Relaxed structures: P-421m AgYTe2(100) on Fm-3m RbBr(100)

3 cells of AgYTe2(100) on 4 of RbBr(100), with [010] along [001]; the film is strained by −1.4% and −3.8% in the plane and +3.0% along its normal. The learned potential PET-MAD placed the film on the substrate, for up to three pairs of terminations. DFT then relaxed up to 6 Å on each side of the interface, with the rest of the substrate held and the rest of the film rigid, and the same atoms of each slab alone.

The interface (21 Ag, 24 Br, 24 Rb, 42 Te and 21 Y atoms), relaxed in r2SCAN+rVV10:
132
Lattice="4.8483 4.8483 0 -9.6966 9.6966 0 0 0 60.48" pbc="T T F"
Rb -2.424 2.425 7.263
Rb 2.424 2.425 7.263
Br -0.001 4.847 7.262
Br 4.847 4.847 7.262
Rb -7.272 7.273 7.263
Rb -2.424 7.273 7.263
Br -4.849 9.696 7.262
Br -0.001 9.696 7.262
Br 2.419 2.424 10.685
Rb -4.837 4.857 10.677
Rb 0.011 4.857 10.677
Br -2.429 7.272 10.685
Br 2.419 7.273 10.685
Rb -9.685 9.705 10.677
Rb -4.837 9.705 10.677
Br -2.429 12.121 10.685
Br 0 0 14.117
Rb -2.424 2.424 14.117
Rb 2.424 2.424 14.117
Br -4.848 4.848 14.117
Br 0 4.848 14.117
Rb -7.272 7.272 14.117
Rb -2.424 7.272 14.117
Br -4.848 9.697 14.117
Rb 0 0 17.545
Br -2.424 2.424 17.545
Br 2.424 2.424 17.545
Rb -4.848 4.848 17.545
Rb 0 4.848 17.545
Br -7.272 7.272 17.545
Br -2.424 7.272 17.545
Rb -4.848 9.697 17.545
Rb -2.425 2.426 20.933
Br 0 4.852 20.923
Rb -2.455 7.244 21.009
Rb -7.264 7.28 20.995
Br -4.837 9.703 20.993
Br -0.033 9.67 21.008
Rb -7.297 12.092 20.977
Br -4.873 14.515 20.979
Br -2.376 2.475 24.284
Rb 0.024 4.877 24.277
Br 2.343 2.383 24.398
Rb 4.796 4.814 24.404
Br -7.227 7.334 24.416
Rb -4.804 9.752 24.404
Br -2.475 7.19 24.48
Rb -0.052 9.642 24.455
Te -2.273 9.374 27.738
Te -5.493 12.569 27.736
Te 0.971 6.121 27.752
Y 1.842 3.733 29.369
Y -1.406 6.976 29.352
Y -4.627 10.211 29.398
Ag 1.88 7.401 29.946
Ag -1.384 10.676 29.93
Ag -4.563 13.808 29.949
Te -0.91 4.2 30.81
Te -4.141 7.425 30.811
Te -7.38 10.66 30.813
Te 3.007 5.081 31.749
Te -0.237 8.311 31.745
Te -3.469 11.545 31.78
Ag 2.534 2.701 33.169
Y -2.417 2.954 33.159
Ag -0.696 5.928 33.169
Y -5.642 6.182 33.164
Ag -3.928 9.145 33.172
Y -8.879 9.423 33.17
Te 0.185 2.28 34.649
Te -3.047 5.513 34.649
Te -6.279 8.745 34.649
Te 1.214 6.09 35.353
Te -2.018 9.322 35.353
Te -5.251 12.554 35.353
Ag 0.098 0.384 36.834
Y 1.867 3.459 36.84
Ag -3.135 3.616 36.834
Y -1.365 6.691 36.84
Ag -6.367 6.848 36.834
Y -4.597 9.923 36.84
Te -0.764 4.117 38.321
Te -3.996 7.349 38.321
Te -7.228 10.581 38.321
Te 3.054 5.157 39.023
Te -0.179 8.389 39.023
Te -3.411 11.621 39.023
Ag 2.558 2.781 40.506
Y -2.448 2.938 40.509
Ag -0.674 6.014 40.506
Y -5.68 6.17 40.509
Ag -3.907 9.246 40.506
Y -8.912 9.403 40.509
Te 0.185 2.28 41.991
Te -3.047 5.513 41.991
Te -6.279 8.745 41.991
Te 1.214 6.09 42.694
Te -2.018 9.322 42.694
Te -5.251 12.554 42.694
Ag 0.098 0.384 44.175
Y 1.867 3.459 44.182
Ag -3.135 3.616 44.175
Y -1.365 6.691 44.182
Ag -6.367 6.848 44.175
Y -4.597 9.923 44.182
Te -0.764 4.117 45.662
Te -3.996 7.349 45.662
Te -7.228 10.581 45.662
Te 3.054 5.157 46.364
Te -0.179 8.389 46.364
Te -3.411 11.621 46.364
Ag 2.639 2.798 47.813
Y -2.473 2.896 47.847
Ag -0.593 6.03 47.813
Y -5.705 6.128 47.847
Ag -3.825 9.262 47.813
Y -8.937 9.361 47.847
Te 0.248 2.334 49.246
Te -2.984 5.566 49.246
Te -6.216 8.798 49.246
Te 1.117 6.257 50.168
Te -2.115 9.489 50.168
Te -5.347 12.721 50.168
Ag -2.093 3.487 51.04
Ag -5.325 6.719 51.04
Ag -8.558 9.951 51.04
Y 1.579 3.507 51.616
Y -1.653 6.739 51.616
Y -4.885 9.972 51.616
Te -0.781 4.39 53.233
Te -4.013 7.622 53.233
Te -7.245 10.854 53.233

The strained slab of P-421m AgYTe2(100) alone (21 Ag, 42 Te and 21 Y atoms), relaxed in r2SCAN+rVV10:
84
Lattice="4.8483 4.8483 0 -9.6966 9.6966 0 0 0 40.32" pbc="T T F"
Te 0.973 6.119 7.403
Te -2.26 9.35 7.403
Te -5.49 12.583 7.403
Y 1.851 3.744 9.036
Y -1.382 6.976 9.037
Y -4.614 10.209 9.037
Ag 1.878 7.407 9.6
Ag -1.352 10.635 9.6
Ag -4.585 13.868 9.601
Te -0.899 4.194 10.476
Te -4.132 7.427 10.476
Te -7.364 10.659 10.475
Te 3.011 5.08 11.42
Te -0.221 8.312 11.421
Te -3.453 11.544 11.42
Ag 2.552 2.69 12.831
Y -2.4 2.951 12.82
Ag -0.68 5.921 12.831
Y -5.632 6.183 12.82
Ag -3.912 9.154 12.831
Y -8.864 9.416 12.82
Te 0.199 2.274 14.303
Te -3.034 5.506 14.303
Te -6.266 8.738 14.303
Te 1.227 6.083 15.007
Te -2.005 9.315 15.007
Te -5.237 12.547 15.007
Ag 0.111 0.377 16.488
Y 1.881 3.452 16.494
Ag -3.121 3.609 16.488
Y -1.352 6.684 16.494
Ag -6.354 6.841 16.488
Y -4.584 9.916 16.494
Te -0.75 4.11 17.975
Te -3.983 7.342 17.975
Te -7.215 10.574 17.975
Te 3.067 5.15 18.677
Te -0.165 8.382 18.677
Te -3.397 11.614 18.677
Ag 2.571 2.775 20.16
Y -2.435 2.931 20.163
Ag -0.661 6.007 20.16
Y -5.667 6.164 20.163
Ag -3.893 9.239 20.16
Y -8.899 9.396 20.163
Te 0.199 2.274 21.645
Te -3.034 5.506 21.645
Te -6.266 8.738 21.645
Te 1.227 6.083 22.348
Te -2.005 9.315 22.348
Te -5.237 12.547 22.348
Ag 0.111 0.377 23.829
Y 1.881 3.452 23.836
Ag -3.121 3.609 23.829
Y -1.352 6.684 23.836
Ag -6.354 6.841 23.829
Y -4.584 9.916 23.836
Te -0.75 4.11 25.316
Te -3.983 7.342 25.316
Te -7.215 10.574 25.316
Te 3.067 5.15 26.018
Te -0.165 8.382 26.018
Te -3.397 11.614 26.018
Ag 2.652 2.791 27.467
Y -2.46 2.889 27.501
Ag -0.58 6.023 27.467
Y -5.692 6.121 27.501
Ag -3.812 9.255 27.467
Y -8.924 9.354 27.501
Te 0.261 2.327 28.9
Te -2.971 5.559 28.9
Te -6.203 8.791 28.9
Te 1.131 6.25 29.822
Te -2.102 9.482 29.822
Te -5.334 12.714 29.822
Ag -2.08 3.48 30.694
Ag -5.312 6.712 30.694
Ag -8.544 9.944 30.694
Y 1.592 3.5 31.27
Y -1.64 6.733 31.27
Y -4.872 9.965 31.27
Te -0.767 4.383 32.887
Te -4 7.615 32.887
Te -7.232 10.847 32.887
